Relaxed structures from a DFT study of interstitial Lu in LuSi (Cmcm)

They can include metastable forms and reference structures, such as a clean host or a free molecule. Learned potentials proposed many of the starting structures, and made any amorphous part.

A periodic cell (48 Lu and 48 Si atoms), relaxed in r2SCAN:
96
Lattice="-8.2702 10.2317 0 8.2702 10.2317 0 8.2702 0 -11.2452" pbc="T T T"
Lu 6.203 3.679 -10.308
Lu 10.338 3.68 -10.308
Si 4.135 5.921 -10.308
Si 8.27 5.921 -10.308
Lu 4.135 8.795 -10.308
Lu 8.27 8.795 -10.308
Lu 12.405 8.795 -10.308
Si 2.068 11.037 -10.308
Si 6.203 11.037 -10.308
Si 10.338 11.037 -10.308
Si 14.473 11.037 -10.308
Lu 6.203 13.911 -10.308
Lu 10.338 13.911 -10.308
Si 4.135 16.152 -10.308
Si 8.27 16.152 -10.308
Lu 8.27 19.027 -10.308
Si 4.135 4.311 -8.434
Si 8.27 4.311 -8.434
Lu 2.068 6.552 -8.434
Lu 6.203 6.552 -8.434
Lu 10.338 6.552 -8.434
Si 2.068 9.427 -8.434
Si 6.203 9.427 -8.434
Si 10.338 9.427 -8.434
Lu 0 11.668 -8.434
Lu 4.135 11.668 -8.434
Lu 8.27 11.668 -8.434
Lu 12.405 11.668 -8.434
Si 4.135 14.542 -8.434
Si 8.27 14.543 -8.434
Lu 6.203 16.784 -8.434
Si 6.203 19.658 -8.434
Lu 2.068 3.679 -6.56
Lu 6.203 3.679 -6.56
Si 4.135 5.921 -6.56
Si 8.27 5.921 -6.56
Lu 0 8.795 -6.56
Lu 4.135 8.795 -6.56
Lu 8.27 8.795 -6.56
Si -2.068 11.037 -6.56
Si 2.068 11.037 -6.56
Si 6.203 11.037 -6.56
Si 10.338 11.037 -6.56
Lu 2.068 13.911 -6.56
Lu 6.203 13.911 -6.56
Si 4.135 16.152 -6.56
Si 8.27 16.152 -6.56
Lu 4.135 19.027 -6.56
Lu 4.135 1.436 -4.686
Si 0 4.311 -4.686
Si 4.135 4.311 -4.686
Lu 2.068 6.552 -4.686
Lu 6.203 6.552 -4.686
Si -2.068 9.427 -4.686
Si 2.068 9.427 -4.686
Si 6.203 9.427 -4.686
Si 10.338 9.427 -4.686
Lu 0 11.668 -4.686
Lu 4.135 11.668 -4.686
Lu 8.27 11.668 -4.686
Si 0 14.543 -4.686
Si 4.135 14.543 -4.686
Lu 2.068 16.784 -4.686
Lu 6.203 16.784 -4.686
Si 2.068 0.805 -2.811
Lu 2.068 3.679 -2.811
Si 0 5.921 -2.811
Si 4.135 5.921 -2.811
Lu -4.135 8.795 -2.811
Lu 0 8.795 -2.811
Lu 4.135 8.795 -2.811
Lu 8.27 8.795 -2.811
Si -2.068 11.037 -2.811
Si 2.068 11.037 -2.811
Si 6.203 11.037 -2.811
Lu -2.068 13.911 -2.811
Lu 2.068 13.911 -2.811
Lu 6.203 13.911 -2.811
Si 0 16.152 -2.811
Si 4.135 16.152 -2.811
Lu 0 1.436 -0.937
Si 0 4.311 -0.937
Si 4.135 4.311 -0.937
Lu -2.068 6.552 -0.937
Lu 2.068 6.552 -0.937
Si -6.203 9.427 -0.937
Si -2.068 9.427 -0.937
Si 2.068 9.427 -0.937
Si 6.203 9.427 -0.937
Lu -4.135 11.668 -0.937
Lu 0 11.668 -0.937
Lu 4.135 11.668 -0.937
Si 0 14.543 -0.937
Si 4.135 14.542 -0.937
Lu -2.068 16.784 -0.937
Lu 2.068 16.784 -0.937

A periodic cell (49 Lu and 48 Si atoms), relaxed in r2SCAN:
97
Lattice="-8.2702 10.2317 0 8.2702 10.2317 0 8.2702 0 -11.2452" pbc="T T T"
Lu 10.302 3.717 -10.308
Lu 6.202 3.755 -10.308
Si 4.136 5.917 -10.308
Si 8.268 5.917 -10.308
Lu 6.202 7.608 -10.308
Lu 12.409 8.818 -10.308
Lu 3.891 8.969 -10.308
Lu 8.514 8.969 -10.309
Si 6.202 10.998 -10.308
Si 2.007 11.102 -10.308
Si 10.398 11.102 -10.309
Si 14.473 11.08 -10.308
Lu 6.202 13.91 -10.308
Lu 10.373 13.949 -10.308
Si 4.128 16.169 -10.308
Si 8.277 16.169 -10.308
Lu 8.266 19.049 -10.308
Si 4.144 4.302 -8.397
Si 8.26 4.302 -8.398
Lu 2.074 6.567 -8.421
Lu 10.33 6.567 -8.421
Si 2.007 9.454 -8.396
Si 6.202 9.466 -8.38
Si 10.397 9.454 -8.396
Lu -0.023 11.677 -8.412
Lu 4.112 11.691 -8.424
Lu 8.293 11.691 -8.424
Lu 12.428 11.677 -8.412
Si 4.123 14.556 -8.449
Si 8.281 14.556 -8.449
Lu 6.202 16.789 -8.437
Si 6.202 19.666 -8.436
Lu 6.203 6.423 -8.028
Lu 2.07 3.662 -6.567
Lu 4.116 8.788 -6.559
Lu 8.289 8.787 -6.559
Lu 2.065 13.894 -6.567
Lu 6.202 13.912 -6.591
Si 4.126 16.143 -6.569
Si 8.278 16.143 -6.569
Lu 6.202 3.63 -6.498
Si 4.074 5.87 -6.478
Si 8.331 5.869 -6.478
Lu -0.016 8.785 -6.546
Si -2.068 11 -6.537
Si 2.049 11.037 -6.542
Si 10.356 11.037 -6.542
Si 6.203 11.065 -6.547
Lu 4.151 19.016 -6.546
Lu 4.131 1.417 -4.67
Lu 2.067 6.547 -4.686
Lu 6.202 6.523 -4.664
Si -2.068 9.41 -4.67
Si 2.067 9.42 -4.686
Si 6.202 9.41 -4.702
Si 10.338 9.42 -4.686
Lu 0.003 11.649 -4.67
Lu 4.131 11.649 -4.702
Lu 8.274 11.649 -4.702
Si 4.12 14.504 -4.73
Si 8.284 14.504 -4.73
Lu 2.067 16.779 -4.686
Lu 6.202 16.755 -4.708
Si 4.12 4.272 -4.641
Si 0.014 14.504 -4.641
Si 0.061 5.869 -2.894
Lu 6.202 13.862 -2.873
Si 4.074 16.101 -2.894
Si 2.049 0.806 -2.83
Lu 2.065 3.662 -2.805
Si 4.126 5.912 -2.802
Lu -4.155 8.788 -2.812
Lu 0.019 8.787 -2.813
Lu 4.151 8.785 -2.825
Lu 8.254 8.785 -2.825
Si 2.086 11.037 -2.83
Si 6.203 11 -2.834
Si -2.068 11.065 -2.825
Lu -2.068 13.912 -2.781
Lu 2.07 13.894 -2.805
Si 0.008 16.143 -2.802
Lu -2.068 6.423 -1.343
Lu -0.024 1.446 -0.959
Si -0.01 4.302 -0.974
Lu 2.06 6.567 -0.95
Si -6.263 9.454 -0.976
Si -2.068 9.466 -0.992
Si 2.127 9.454 -0.976
Lu 4.158 11.677 -0.959
Si 4.144 14.533 -0.974
Lu 2.074 16.799 -0.95
Si 4.123 4.324 -0.923
Si 6.202 9.434 -0.935
Lu -4.158 11.691 -0.948
Lu 0.022 11.691 -0.948
Si 0.011 14.556 -0.923
Lu -2.068 16.789 -0.935

A periodic cell (49 Lu and 48 Si atoms), relaxed in r2SCAN:
97
Lattice="-8.2702 10.2317 0 8.2702 10.2317 0 8.2702 0 -11.2452" pbc="T T T"
Lu 6.194 3.661 -10.293
Lu 10.357 3.684 -10.304
Si 4.06 5.853 -10.257
Si 8.302 5.903 -10.318
Lu 12.424 8.796 -10.309
Si 2.057 11.039 -10.291
Si 10.353 11.019 -10.303
Si 14.477 11.024 -10.322
Lu 6.216 13.929 -10.284
Lu 10.292 13.88 -10.292
Si 4.193 16.145 -10.27
Si 8.268 16.153 -10.305
Lu 8.282 19.03 -10.309
Si 6.191 11.085 -10.24
Lu 3.987 8.753 -10.148
Lu 8.378 8.886 -10.047
Lu 6.192 6.568 -8.503
Si 4.107 4.287 -8.421
Si 8.275 4.281 -8.426
Lu 2.043 6.556 -8.414
Lu 10.357 6.557 -8.43
Si 2.024 9.447 -8.387
Si 6.171 9.467 -8.433
Si 10.411 9.451 -8.374
Lu -0.008 11.669 -8.439
Lu 4.129 11.698 -8.398
Lu 8.268 11.697 -8.387
Lu 12.418 11.669 -8.437
Si 4.148 14.554 -8.411
Si 8.261 14.568 -8.414
Lu 6.218 16.8 -8.415
Si 6.208 19.664 -8.439
Lu 2.062 3.689 -6.552
Lu 6.202 3.695 -6.596
Si 4.143 5.922 -6.576
Si 8.263 5.926 -6.59
Lu 4.156 8.802 -6.577
Lu 8.253 8.807 -6.574
Si -2.071 11.058 -6.608
Si 2.073 11.08 -6.564
Si 10.344 11.08 -6.556
Lu 2.062 13.921 -6.569
Lu -0.017 8.807 -6.546
Si 6.2 11.058 -6.513
Lu 6.202 13.926 -6.524
Si 4.143 16.154 -6.544
Si 8.263 16.158 -6.531
Lu 4.156 19.033 -6.543
Lu 4.129 1.466 -4.723
Si 0.005 4.281 -4.695
Si 4.149 4.322 -4.71
Lu 2.087 6.557 -4.691
Lu 6.218 6.569 -4.706
Si 6.208 9.433 -4.681
Si 10.295 9.447 -4.734
Si -2.099 9.467 -4.687
Si 2.141 9.451 -4.747
Lu -0.002 11.697 -4.733
Lu 4.148 11.669 -4.683
Lu 8.263 11.669 -4.682
Si 4.107 14.518 -4.699
Si -0.009 14.568 -4.706
Lu 2.043 16.788 -4.706
Lu 6.192 16.8 -4.618
Lu 0.108 8.886 -3.073
Lu -4.283 8.752 -2.973
Si 4.193 5.914 -2.851
Si -2.079 11.084 -2.88
Si 4.06 16.085 -2.864
Si 2.057 0.807 -2.829
Lu 2.087 3.684 -2.817
Si 0.032 5.902 -2.803
Lu 4.153 8.796 -2.811
Lu 8.282 8.798 -2.811
Si 2.083 11.019 -2.818
Si 6.207 11.024 -2.798
Lu -2.054 13.929 -2.837
Lu 2.022 13.88 -2.829
Lu 6.194 13.893 -2.828
Si -0.002 16.153 -2.816
Lu 0.012 1.43 -0.938
Si 0.021 4.28 -0.938
Lu -2.294 6.235 -0.937
Lu 2.286 6.485 -0.938
Si -0.068 7.494 -0.937
Lu -2.163 9.231 -0.937
Si -6.177 9.437 -0.938
Si 2.099 9.385 -0.937
Si 6.216 9.432 -0.938
Lu -4.17 11.69 -0.937
Lu 0.005 11.652 -0.937
Lu 4.14 11.661 -0.938
Si -4.088 14.527 -0.938
Si -0.012 14.539 -0.938
Si 4.045 14.472 -0.938
Lu -2.055 16.785 -0.938
Lu 2.071 16.782 -0.938

A periodic cell (49 Lu and 48 Si atoms), relaxed in r2SCAN:
97
Lattice="-8.2702 10.2317 0 8.2702 10.2317 0 8.2702 0 -11.2452" pbc="T T T"
Lu 6.248 3.649 -10.298
Lu 10.384 3.663 -10.286
Si 4.158 5.875 -10.254
Si 8.353 5.887 -10.27
Lu 8.286 8.773 -10.295
Lu 12.428 8.784 -10.311
Si 2.1 11.039 -10.271
Si 6.216 11.039 -10.271
Si 10.349 11.016 -10.323
Si 14.507 11.016 -10.323
Lu 6.202 13.895 -10.286
Lu 10.338 13.881 -10.298
Si 4.158 16.138 -10.31
Si 8.233 16.119 -10.27
Lu 8.3 19.005 -10.295
Lu 4.158 8.917 -9.901
Lu 12.428 11.66 -8.465
Si 4.158 4.276 -8.421
Si 8.311 4.303 -8.416
Lu 2.071 6.553 -8.433
Lu 6.245 6.553 -8.433
Lu 10.376 6.556 -8.42
Si 10.352 9.429 -8.443
Si 2.029 9.471 -8.351
Si 6.286 9.471 -8.351
Lu 0.025 11.678 -8.441
Lu 4.158 11.71 -8.372
Lu 8.29 11.678 -8.441
Si 8.274 14.535 -8.416
Si 4.158 14.572 -8.411
Lu 6.21 16.788 -8.42
Si 6.234 19.661 -8.443
Lu 2.087 3.692 -6.576
Lu 6.229 3.692 -6.576
Si 4.158 5.93 -6.576
Si 8.293 5.92 -6.56
Lu 0.023 8.793 -6.56
Lu 8.293 8.793 -6.56
Si -2.03 11.069 -6.604
Si 10.346 11.069 -6.604
Si 8.293 16.152 -6.56
Lu 4.158 19.049 -6.582
Lu 4.158 8.818 -6.537
Si 2.076 11.069 -6.515
Si 6.24 11.069 -6.515
Lu 2.087 13.923 -6.543
Lu 6.229 13.923 -6.543
Si 4.158 16.162 -6.544
Si -1.984 9.471 -4.768
Si 10.299 9.471 -4.768
Lu 4.158 1.479 -4.747
Si 0.041 4.303 -4.704
Si 4.158 4.341 -4.708
Lu 2.106 6.556 -4.699
Lu 6.21 6.556 -4.699
Si 2.082 9.429 -4.676
Si 6.234 9.429 -4.676
Lu 0.02 11.678 -4.678
Lu 4.158 11.661 -4.655
Lu 8.296 11.678 -4.678
Si 0.004 14.535 -4.704
Si 4.158 14.507 -4.699
Lu 2.071 16.785 -4.686
Lu 6.245 16.785 -4.686
Lu -4.112 8.917 -3.218
Si 4.158 16.107 -2.865
Si 2.1 0.807 -2.848
Lu 2.114 3.663 -2.833
Si 0.083 5.887 -2.85
Si 4.158 5.907 -2.809
Lu 0.016 8.773 -2.824
Lu 4.158 8.784 -2.809
Lu 8.3 8.773 -2.824
Si -2.055 11.039 -2.848
Si 2.079 11.016 -2.796
Si 6.237 11.016 -2.796
Lu -2.068 13.895 -2.833
Lu 2.068 13.881 -2.821
Lu 6.248 13.881 -2.821
Si -0.037 16.119 -2.85
Lu 0.059 1.391 -0.937
Si 0.083 4.238 -0.937
Lu -1.801 6.372 -0.937
Lu 2.095 6.523 -0.937
Lu -4.112 7.733 -0.937
Si -6.178 9.423 -0.937
Si -2.046 9.423 -0.937
Si 2.083 9.403 -0.937
Si 6.232 9.403 -0.937
Lu -4.112 11.585 -0.937
Lu -0.013 11.623 -0.937
Lu 4.158 11.662 -0.937
Si -4.112 14.492 -0.937
Si -0.038 14.47 -0.937
Si 4.158 14.575 -0.937
Lu 1.846 16.604 -0.937
Lu -2.049 16.754 -0.937

A periodic cell (49 Lu and 48 Si atoms), relaxed in r2SCAN:
97
Lattice="-8.2702 10.2317 0 8.2702 10.2317 0 8.2702 0 -11.2452" pbc="T T T"
Si 6.203 11.008 -10.423
Lu 6.202 13.87 -10.409
Lu 6.202 3.659 -10.287
Lu 10.324 3.672 -10.304
Si 4.125 5.902 -10.289
Si 8.279 5.902 -10.289
Lu 4.105 8.773 -10.28
Lu 8.3 8.772 -10.28
Lu 12.428 8.776 -10.292
Si 14.472 11.011 -10.29
Lu 10.35 13.904 -10.304
Si 4.127 16.154 -10.315
Si 8.278 16.154 -10.314
Lu 8.246 19.008 -10.292
Si 1.989 11.001 -10.238
Si 10.415 11.001 -10.238
Lu 4.165 11.658 -8.48
Lu 8.239 11.658 -8.48
Si 4.153 14.533 -8.459
Si 8.251 14.533 -8.459
Lu 6.202 16.759 -8.461
Si 6.202 19.608 -8.452
Si 4.105 4.315 -8.432
Si 8.299 4.315 -8.432
Lu 2.047 6.539 -8.433
Lu 6.202 6.544 -8.418
Lu 10.357 6.539 -8.434
Si 2.051 9.377 -8.417
Si 6.202 9.434 -8.436
Si 10.352 9.377 -8.417
Lu -0.01 11.666 -8.406
Lu 12.415 11.666 -8.406
Lu 6.202 3.775 -6.654
Lu 2.026 3.693 -6.564
Si 4.11 5.921 -6.555
Si 8.294 5.921 -6.555
Lu 4.155 8.789 -6.578
Lu 8.249 8.789 -6.578
Si 2.141 11.016 -6.618
Si 6.202 11.034 -6.572
Si 10.263 11.015 -6.618
Si -2.068 11.066 -6.595
Lu 2.108 13.925 -6.564
Lu 6.202 13.906 -6.566
Si 4.154 16.151 -6.573
Si 8.25 16.151 -6.572
Lu -0.023 8.808 -6.542
Lu 4.157 19.04 -6.541
Lu 3.801 1.426 -4.715
Si -0.021 4.325 -4.69
Si 4.091 4.327 -4.704
Lu 2.03 6.582 -4.691
Lu 6.202 6.569 -4.706
Si 2.12 9.416 -4.69
Si 6.202 9.441 -4.69
Si 10.284 9.416 -4.69
Lu 0.333 11.658 -4.715
Lu 4.152 11.669 -4.692
Lu 8.252 11.669 -4.692
Si 0.044 14.559 -4.705
Si 4.155 14.557 -4.69
Lu 2.104 16.813 -4.691
Lu 6.202 16.827 -4.692
Si -2.068 9.632 -4.634
Si -2.069 12.418 -4.622
Si 1.981 0.777 -2.765
Lu 2.036 3.69 -2.816
Si -0.019 5.921 -2.811
Si 4.09 5.947 -2.829
Lu -4.187 8.79 -2.783
Lu 0.051 8.791 -2.783
Lu 4.157 8.792 -2.814
Lu 8.247 8.792 -2.814
Si 2.153 11.008 -2.765
Si 6.202 11.031 -2.807
Lu 2.098 13.922 -2.816
Lu 6.202 13.903 -2.818
Si 0.044 16.178 -2.829
Si 4.153 16.153 -2.811
Lu -2.068 14.197 -2.727
Lu -2.068 11.204 -2.368
Lu -0.025 1.431 -0.907
Si -0.006 4.295 -0.931
Si 4.088 4.352 -0.93
Lu -2.068 6.427 -0.906
Lu 2.046 6.562 -0.932
Si -6.257 9.414 -0.902
Si 2.12 9.414 -0.902
Si 6.202 9.437 -0.94
Lu 4.159 11.663 -0.907
Si 4.141 14.527 -0.93
Si 0.046 14.584 -0.93
Lu -2.068 16.806 -0.937
Lu 2.089 16.794 -0.932
Si -2.068 9.115 -0.825
Lu -4.397 11.723 -0.78
Lu 0.261 11.723 -0.78

A periodic cell (49 Lu and 48 Si atoms), relaxed in r2SCAN:
97
Lattice="-8.2702 10.2317 0 8.2702 10.2317 0 8.2702 0 -11.2452" pbc="T T T"
Si 10.331 11.096 -10.351
Si 14.495 11.096 -10.351
Lu 6.213 3.719 -10.322
Lu 10.341 3.719 -10.29
Si 8.278 5.947 -10.306
Si 4.142 5.957 -10.322
Lu 4.142 8.845 -10.284
Lu 8.277 8.82 -10.306
Lu 12.413 8.845 -10.328
Si 2.06 11.096 -10.262
Si 6.224 11.096 -10.262
Lu 6.213 13.95 -10.29
Lu 10.342 13.95 -10.322
Si 4.142 16.189 -10.29
Si 8.277 16.179 -10.306
Lu 8.278 19.052 -10.306
Si 4.142 4.368 -8.455
Si 10.284 9.498 -8.514
Lu 12.413 11.738 -8.494
Si 6.271 19.73 -8.514
Si 8.259 4.33 -8.45
Lu 2.091 6.583 -8.445
Lu 6.194 6.583 -8.445
Lu 10.326 6.58 -8.433
Si 2.067 9.456 -8.423
Si 6.218 9.456 -8.423
Lu 0.005 11.705 -8.425
Lu 4.142 11.687 -8.401
Lu 8.28 11.705 -8.425
Si 4.143 14.534 -8.445
Si 8.296 14.562 -8.45
Lu 6.229 16.812 -8.433
Lu 4.142 19.176 -6.965
Lu 2.098 3.69 -6.58
Lu 6.187 3.69 -6.58
Si 4.142 5.934 -6.556
Si 8.218 5.914 -6.596
Lu 0 8.8 -6.571
Lu 4.142 8.81 -6.555
Lu 8.284 8.8 -6.571
Si -2.07 11.066 -6.595
Si 10.355 11.066 -6.595
Lu 2.052 13.908 -6.568
Lu 6.232 13.908 -6.568
Si 4.142 16.134 -6.611
Si 8.337 16.146 -6.596
Si 2.063 11.043 -6.543
Si 6.221 11.043 -6.543
Lu 4.142 1.381 -4.684
Si 0.068 4.265 -4.684
Si 4.142 4.287 -4.684
Lu 2.079 6.55 -4.684
Lu 6.206 6.55 -4.684
Si 2.068 9.43 -4.684
Si 6.217 9.43 -4.684
Si -2.062 9.451 -4.684
Si 10.346 9.45 -4.684
Lu -0.029 11.65 -4.684
Lu 8.313 11.65 -4.684
Lu 4.142 11.689 -4.684
Si -0.053 14.497 -4.684
Si 4.142 14.602 -4.684
Lu 1.831 16.631 -4.684
Lu 6.453 16.63 -4.684
Lu 4.143 17.992 -4.684
Si 2.084 0.834 -2.773
Lu 2.098 3.69 -2.787
Si 0.067 5.914 -2.771
Si 4.142 5.934 -2.811
Lu 0 8.8 -2.796
Lu 4.142 8.81 -2.812
Lu 8.284 8.8 -2.796
Si 2.064 11.043 -2.824
Si 6.221 11.043 -2.824
Si -2.07 11.066 -2.773
Lu -2.084 13.922 -2.787
Lu 2.052 13.908 -2.799
Lu 6.232 13.908 -2.799
Si -0.053 16.146 -2.771
Si 4.142 16.134 -2.756
Lu -4.128 8.944 -2.403
Lu 4.142 11.687 -0.966
Lu 0.01 1.474 -0.942
Si 0.026 4.33 -0.917
Si 4.142 4.368 -0.912
Lu -2.041 6.58 -0.934
Lu 2.091 6.583 -0.922
Si -6.256 9.498 -0.853
Si -1.999 9.498 -0.853
Si 2.067 9.456 -0.944
Si 6.218 9.456 -0.944
Lu -4.128 11.738 -0.874
Lu 0.005 11.705 -0.942
Si 4.142 14.534 -0.922
Si -0.011 14.562 -0.917
Lu -2.076 16.815 -0.922
Lu 2.056 16.812 -0.934
